Relaxed surfaces of Te2ReVO12 (P21)

Miller indices refer to the conventional cell with roughly a = 5.2 Å, b = 4.9 Å, c = 15.4 Å, beta = 91.5°. A slab's termination, or an adsorbate's site, needn't be the most stable one. Unless it was free, the lattice is the bulk crystal's, which may come from another functional.

A (10-1) slab (72 O, 6 Re, 12 Te and 6 V atoms), relaxed in r2SCAN+rVV10:
96
Lattice="4.9357 0 0 0 16.1191 0 0 0 31.6024" pbc="T T F"
O 0.917 11.639 7.437
O 3.22 10.638 8.155
O 1.325 15.78 8.238
O 2.744 2.986 8.378
O 2.88 6.068 8.814
Re 1.971 11.595 8.756
O 2.251 13.38 8.838
Te 2.371 15.232 9.563
O 0.834 10.704 9.884
O 3.135 0.806 9.954
Te 2.3 2.563 10.039
O 0.684 7.058 10.094
V 2.092 5.971 10.164
O 4.013 14.498 10.229
O 1.593 4.302 10.499
O 3.177 11.728 10.57
O 0.762 1.801 10.843
O 4.07 9.231 11.16
O 1.487 15.128 11.208
V 4.59 7.553 11.433
Te 4.621 11.027 11.431
O 3.177 6.497 11.453
O 3.37 2.737 11.619
O 0.533 12.751 11.646
Te 4.783 14.522 12.035
O 4.231 0.183 12.281
O 1.272 10.295 12.404
Re 4.831 2.045 12.586
O 0.478 7.368 12.761
O 3.22 13.781 12.825
O 0.591 3.555 12.883
O 3.78 11.088 13.154
O 1.384 1.172 13.386
O 2.907 8.686 13.681
O 0.755 14.603 13.705
O 3.058 4.918 13.81
Re 2.293 10.241 13.935
O 3.838 2.007 14.141
O 1.68 12.117 14.273
Te 2.314 13.843 14.538
O 3.001 15.644 14.785
O 0.771 9.697 14.907
Te 2.262 1.251 15.075
V 2.255 4.739 15.147
O 0.852 5.829 15.152
O 1.726 3.05 15.385
O 3.916 13.182 15.362
O 3.173 10.457 15.651
O 0.705 0.626 15.952
O 4.194 8.033 16.218
O 1.448 14.02 16.24
O 3.32 5.254 16.45
V 4.723 6.344 16.455
Te 4.73 9.831 16.527
O 3.239 1.385 16.695
O 0.533 11.557 16.818
Te 4.782 13.359 17.064
O 4.148 15.085 17.33
O 1.37 9.075 17.461
Re 4.761 0.842 17.667
O 0.59 6.164 17.792
O 0.439 2.397 17.921
O 3.223 12.599 17.897
O 3.852 9.911 18.217
O 1.312 16.113 18.448
O 3.059 7.527 18.719
O 2.946 3.715 18.841
O 0.752 13.42 18.777
Re 2.363 9.038 19.016
O 3.74 0.787 19.199
O 1.763 10.899 19.321
Te 2.315 12.679 19.567
O 0.902 8.345 19.984
O 3.001 14.451 19.956
O 0.709 4.585 20.149
Te 2.154 0.055 20.171
V 2.122 3.529 20.169
O 1.602 1.851 20.443
O 3.955 12.073 20.394
O 3.23 9.281 20.759
O 0.709 15.474 21.032
O 4.061 6.78 21.104
V 4.56 5.112 21.439
O 1.545 12.704 21.373
O 3.152 4.024 21.508
Te 4.768 8.519 21.563
O 0.667 10.276 21.648
O 3.302 0.378 21.719
Te 4.839 11.969 22.04
O 0.412 5.014 22.789
O 4.718 13.821 22.765
Re 4.439 15.606 22.847
O 0.276 8.097 23.224
O 0.752 0.445 23.447
O 3.793 11.421 23.364
O 3.385 15.563 24.165

A (001) slab (24 O, 2 Re, 4 Te and 2 V atoms), relaxed in r2SCAN+rVV10:
32
Lattice="4.9357 0 0 0 5.1907 0 0 0 30.0316" pbc="T T F"
O 1.226 2.366 7.124
O 3.228 1.247 8.357
V 1.827 1.999 8.535
O 1.918 3.497 9.696
O 0.707 0.948 9.769
O 4.093 2.573 11.032
O 3.477 5.189 11.035
Re 0.062 0.975 11.398
Te 2.492 3.561 11.451
O 0.954 4.617 11.942
O 1.582 1.975 11.989
O 4.392 1.146 13.222
O 3.201 3.757 13.223
O 1.644 0.326 14.528
O 0.949 2.922 14.525
Te 0.058 1.299 15.01
Te 2.526 3.892 15.022
O 3.417 2.269 15.507
O 4.111 4.865 15.504
O 0.733 1.433 16.809
O 1.924 4.045 16.81
O 4.05 3.216 18.043
O 3.422 0.573 18.089
Te 0.024 1.63 18.58
Re 2.53 4.216 18.633
O 1.009 0.001 18.996
O 1.626 2.618 19
O 4.386 1.694 20.335
O 3.174 4.243 20.262
V 4.295 3.192 21.496
O 0.76 3.944 21.674
O 3.693 2.824 22.908

A (100) slab (96 O, 8 Re, 16 Te and 8 V atoms), relaxed in r2SCAN+rVV10 with the first 46 atoms held:
128
Lattice="4.9357 0 0 0 15.69 0 0 0 34.6957" pbc="T T F"
O 1.399 3.209 13.92
O 0.787 8.083 14.061
Te 4.804 12.323 14.065
O 4.214 10.532 14.273
O 3.89 4.237 14.419
V 2.213 7.086 14.407
O 3.257 15.378 14.48
O 0.79 0.736 15.042
V 4.68 9.028 15.115
O 1.422 11.877 15.103
O 1.746 5.582 15.249
Te 2.336 3.79 15.457
O 3.255 8.031 15.461
O 3.867 12.905 15.602
O 3.041 2.065 15.773
Te 2.347 0.272 16.06
O 1.751 14.21 16.349
O 0.539 9.29 16.446
O 0.786 3.45 16.53
Re 2.371 12.36 16.666
O 2.996 10.794 16.857
O 3.297 4.419 17.007
O 3.941 15.595 17.069
O 1.474 0.942 17.627
O 0.829 12.118 17.689
O 0.528 5.743 17.838
Re 4.839 4.177 18.03
O 3.006 7.247 18.249
O 3.254 13.087 18.166
O 4.219 2.327 18.347
Te 4.815 0.575 18.636
O 0.573 14.472 18.923
O 1.399 3.632 19.093
O 0.787 8.506 19.234
Te 4.804 12.747 19.239
O 4.214 10.955 19.447
O 3.89 4.66 19.592
V 2.213 7.509 19.581
O 3.257 0.111 19.653
O 0.79 1.159 20.216
V 4.68 9.452 20.288
O 1.422 12.3 20.277
O 1.746 6.005 20.422
Te 2.336 4.214 20.63
O 3.255 8.454 20.635
O 3.867 13.328 20.776
O 4.188 2.449 6.821
O 4.907 15.512 6.93
O 0.397 4.891 7.034
O 1.416 10.848 7.049
O 2.799 6.309 7.805
Re 4.917 3.508 7.893
O 4.053 12.797 8.049
Te 0.594 11.605 8.414
Te 4.906 14.59 8.432
O 1.454 13.396 8.52
O 1.45 2.742 8.602
O 0.564 7.544 8.711
O 4.304 10.158 8.899
V 2.018 6.649 9.127
O 3.808 3.929 9.232
O 3.277 15.088 9.255
O 0.839 0.139 9.69
V 4.528 8.628 9.752
O 1.557 5.054 9.933
O 1.462 11.236 10.033
O 3.034 7.675 10.089
Te 2.265 3.358 10.386
O 2.991 1.649 10.485
O 3.835 12.448 10.612
Te 2.303 15.433 10.887
O 0.407 8.772 11.081
O 1.647 13.757 11.227
O 0.674 2.963 11.306
Re 2.509 11.864 11.525
O 3.243 4.041 11.846
O 3.005 10.278 11.862
O 3.95 15.219 11.86
O 1.448 0.566 12.406
O 0.547 5.257 12.607
O 0.823 11.732 12.558
Re 4.821 3.724 12.904
O 3.003 6.798 13.077
O 3.2 12.676 13.123
O 4.225 1.91 13.18
Te 4.825 0.116 13.466
O 0.588 14.081 13.8
O 3.056 2.456 20.895
Te 2.357 0.731 21.23
O 1.757 14.628 21.515
O 0.732 3.861 21.573
O 0.535 9.739 21.619
Re 2.353 12.813 21.792
O 3.29 4.805 22.138
O 3.014 11.28 22.089
O 3.916 0.281 22.29
O 1.482 1.318 22.836
O 0.537 6.259 22.834
O 0.775 12.496 22.85
Re 0.041 4.673 23.171
O 3.142 13.574 23.39
O 4.115 2.78 23.468
O 2.875 7.765 23.615
Te 4.771 1.104 23.809
O 1.367 4.089 24.084
O 0.523 14.888 24.211
Te 4.733 13.179 24.31
O 0.566 8.862 24.607
O 3.93 5.301 24.662
O 4.024 11.484 24.763
V 2.06 7.91 24.944
O 3.307 0.708 25.005
O 0.809 1.449 25.441
O 1.34 12.609 25.464
V 4.485 9.888 25.569
O 1.836 6.379 25.797
O 3.032 8.994 25.985
O 3.918 13.795 26.093
O 3.922 3.141 26.176
Te 2.438 1.947 26.263
Te 3.062 4.932 26.282
O 1.585 3.74 26.646
Re 2.449 13.029 26.802
O 0.331 10.228 26.891
O 3.884 5.689 27.647
O 2.865 11.646 27.662
O 2.439 1.025 27.765
O 1.72 14.088 27.874
